Relaxed structures: I4/mmm Ba2ZnN2(110) on I-42d CdSnAs2(101)

2 cells of Ba2ZnN2(110) on 2 of CdSnAs2(101), with [1-10] along [010]; the film is strained by +4.4% and +4.2% in the plane and −2.8% along its normal. The learned potential PET-MAD placed the film on the substrate, for up to three pairs of terminations. DFT then relaxed up to 6 Å on each side of the interface, with the rest of the substrate held and the rest of the film rigid, and the same atoms of each slab alone.

The interface (40 As, 32 Ba, 20 Cd, 32 N, 20 Sn and 16 Zn atoms), relaxed in r2SCAN+rVV10:
160
Lattice="6.1211 0 0 0 13.4611 0 0 0 64" pbc="T T F"
As 1.148 8.456 7.701
Cd 3.025 6.881 8.249
Cd 2.562 10.242 9.016
As 1.318 12.565 9.15
As 4.818 5.41 9.294
Sn 0.035 7.612 9.905
As 1.47 3.097 10.298
Sn 2.725 0.868 10.416
As 4.593 9.656 10.601
Sn 6.073 11.713 11.235
Sn 3.098 4.95 11.256
As 4.674 0.35 12.005
As 1.562 6.989 11.966
Cd 0.124 2.456 12.542
Cd 3.043 9.055 12.651
As 4.587 4.358 13.322
As 1.493 11.103 13.29
Cd 0 6.389 13.984
Cd 3.061 13.119 13.984
As 1.53 1.701 14.69
As 4.591 8.432 14.69
Sn 3.061 3.719 15.347
Sn 0 10.45 15.347
As 1.558 5.75 16.029
As 4.618 12.48 16.029
Sn 0 1.05 16.71
Sn 3.061 7.78 16.71
As 4.591 3.068 17.367
As 1.53 9.799 17.367
Cd 0 5.111 18.073
Cd 3.061 11.842 18.073
As 1.503 0.411 18.755
As 4.563 7.142 18.755
Cd 3.061 2.442 19.436
Cd 0 9.172 19.436
As 1.53 4.485 20.142
As 4.591 11.215 20.142
Sn 3.061 6.503 20.799
Sn 0 13.233 20.799
As 4.618 1.803 21.48
As 1.558 8.533 21.48
Sn 0 3.833 22.162
Sn 3.061 10.564 22.162
As 4.591 5.851 22.819
As 1.53 12.582 22.819
Cd 3.061 1.164 23.525
Cd 0 7.894 23.525
As 1.503 3.194 24.206
As 4.563 9.925 24.206
Cd 3.061 5.225 24.888
Cd 0 11.956 24.888
As 4.591 0.537 25.593
As 1.53 7.268 25.593
Sn 0 2.555 26.25
Sn 3.061 9.286 26.25
As 4.618 4.586 26.932
As 1.558 11.317 26.932
Sn 0 6.617 27.613
Sn 3.061 13.347 27.613
As 1.53 1.904 28.27
As 4.591 8.635 28.27
Cd 3.061 3.947 28.976
Cd 0 10.678 28.976
As 4.564 12.689 29.646
As 1.531 5.998 29.667
Cd 6.094 1.236 30.297
Cd 3.032 8.097 30.367
As 4.613 3.33 30.989
As 1.471 10.087 31.068
Sn 6.069 5.41 31.672
Sn 3.164 11.945 31.727
As 1.571 0.548 32.293
As 4.753 7.557 32.383
Sn 2.892 2.735 32.855
Sn 0.48 9.301 33.422
As 1.351 4.642 33.766
As 4.592 11.2 33.833
Cd 3.431 6.239 34.161
Cd 0.192 13.181 34.323
As 4.5 2.461 34.84
Ba 0.461 6.786 36.294
N 3.729 6.346 36.422
Ba 3.617 9.136 36.357
Ba 3.554 13.217 36.408
Ba 0.886 2.383 36.509
Zn 3.707 4.496 36.477
Zn 0.457 11.192 36.526
N 0.745 13.045 36.506
N 3.664 2.604 36.599
N 0.162 9.41 36.745
N 0.566 6.297 39.15
N 0.619 2.614 39.246
Zn 0.591 4.464 39.211
Ba 3.62 6.62 39.221
N 3.475 9.347 39.247
N 3.688 13.033 39.215
Ba 3.716 2.334 39.302
Ba 0.587 9.05 39.306
Zn 3.598 11.184 39.251
Ba 0.56 13.285 39.261
Ba 0.573 2.337 42.11
N 3.636 2.649 42.109
Zn 3.635 4.486 42.109
N 3.636 6.321 42.111
Ba 0.575 6.632 42.111
Ba 3.634 9.068 42.11
N 0.576 9.38 42.109
Zn 0.575 11.216 42.109
N 0.575 13.052 42.111
Ba 3.635 13.363 42.111
Ba 3.634 2.337 44.959
N 0.576 2.649 44.958
Zn 0.575 4.486 44.958
N 0.575 6.321 44.96
Ba 3.635 6.632 44.96
Ba 0.573 9.068 44.959
N 3.636 9.38 44.958
Zn 3.635 11.216 44.958
N 3.636 13.052 44.96
Ba 0.575 13.363 44.96
Ba 0.573 2.337 47.808
N 3.636 2.649 47.807
Zn 3.635 4.486 47.807
N 3.636 6.321 47.809
Ba 0.575 6.632 47.809
Ba 3.634 9.068 47.808
N 0.576 9.38 47.807
Zn 0.575 11.216 47.807
N 0.575 13.052 47.809
Ba 3.635 13.363 47.809
Ba 3.634 2.337 50.657
N 0.576 2.649 50.656
Zn 0.575 4.486 50.656
N 0.575 6.321 50.658
Ba 3.635 6.632 50.658
Ba 0.573 9.068 50.657
N 3.636 9.38 50.656
Zn 3.635 11.216 50.656
N 3.636 13.052 50.658
Ba 0.575 13.363 50.658
Ba 0.573 2.368 53.496
Ba 0.574 6.606 53.499
Ba 3.633 9.099 53.496
Ba 3.635 13.336 53.499
N 3.623 2.639 53.601
Zn 3.626 4.486 53.587
N 3.622 6.332 53.599
N 0.563 9.369 53.601
Zn 0.566 11.216 53.587
N 0.561 13.063 53.599
N 0.551 2.633 56.184
N 0.551 6.322 56.185
N 3.611 9.364 56.184
N 3.612 13.052 56.185
Ba 3.637 2.256 56.315
Zn 0.554 4.478 56.315
Ba 3.638 6.714 56.316
Ba 0.576 8.987 56.315
Zn 3.615 11.209 56.315
Ba 0.578 13.445 56.316

The strained slab of I4/mmm Ba2ZnN2(110) alone (32 Ba, 32 N and 16 Zn atoms), relaxed in r2SCAN+rVV10:
80
Lattice="6.1211 0 0 0 13.4611 0 0 0 33.6" pbc="T T F"
Ba 0.649 2.25 6.856
Zn 3.625 4.469 6.874
Ba 0.536 6.686 6.86
Ba 3.713 8.982 6.854
Zn 0.584 11.194 6.875
Ba 3.581 13.416 6.858
N 3.436 2.623 6.987
N 3.801 6.314 6.991
N 0.393 9.348 6.988
N 0.777 13.038 6.991
N 0.529 2.628 9.609
Zn 0.579 4.474 9.619
N 0.62 6.32 9.611
N 3.59 9.361 9.609
Zn 3.645 11.206 9.619
N 3.696 13.052 9.612
Ba 3.669 2.379 9.683
Ba 3.638 6.573 9.685
Ba 0.617 9.109 9.684
Ba 0.565 13.301 9.685
Ba 0.588 2.325 12.529
N 3.651 2.636 12.528
Zn 3.65 4.473 12.528
N 3.65 6.309 12.53
Ba 0.589 6.619 12.53
Ba 3.648 9.055 12.529
N 0.59 9.367 12.528
Zn 0.589 11.203 12.528
N 0.59 13.039 12.53
Ba 3.65 13.35 12.53
Ba 3.648 2.325 15.378
N 0.59 2.636 15.377
Zn 0.589 4.473 15.377
N 0.59 6.309 15.379
Ba 3.65 6.619 15.379
Ba 0.588 9.055 15.378
N 3.651 9.367 15.377
Zn 3.65 11.203 15.377
N 3.65 13.039 15.379
Ba 0.589 13.35 15.379
Ba 0.588 2.325 18.227
N 3.651 2.636 18.226
Zn 3.65 4.473 18.226
N 3.65 6.309 18.228
Ba 0.589 6.619 18.228
Ba 3.648 9.055 18.227
N 0.59 9.367 18.226
Zn 0.589 11.203 18.226
N 0.59 13.039 18.228
Ba 3.65 13.35 18.228
Ba 3.648 2.325 21.076
N 0.59 2.636 21.075
Zn 0.589 4.473 21.075
N 0.59 6.309 21.077
Ba 3.65 6.619 21.077
Ba 0.588 9.055 21.076
N 3.651 9.367 21.075
Zn 3.65 11.203 21.075
N 3.65 13.039 21.077
Ba 0.589 13.35 21.077
Ba 0.587 2.355 23.915
Ba 0.589 6.593 23.918
Ba 3.647 9.086 23.915
Ba 3.649 13.324 23.918
N 3.638 2.626 24.02
Zn 3.64 4.473 24.006
N 3.636 6.32 24.018
N 0.577 9.356 24.02
Zn 0.58 11.204 24.006
N 0.576 13.05 24.018
N 0.565 2.62 26.603
N 0.566 6.309 26.604
N 3.626 9.351 26.603
N 3.626 13.039 26.604
Ba 3.651 2.243 26.734
Zn 0.569 4.465 26.734
Ba 3.652 6.701 26.735
Ba 0.591 8.974 26.734
Zn 3.629 11.196 26.734
Ba 0.592 13.432 26.735
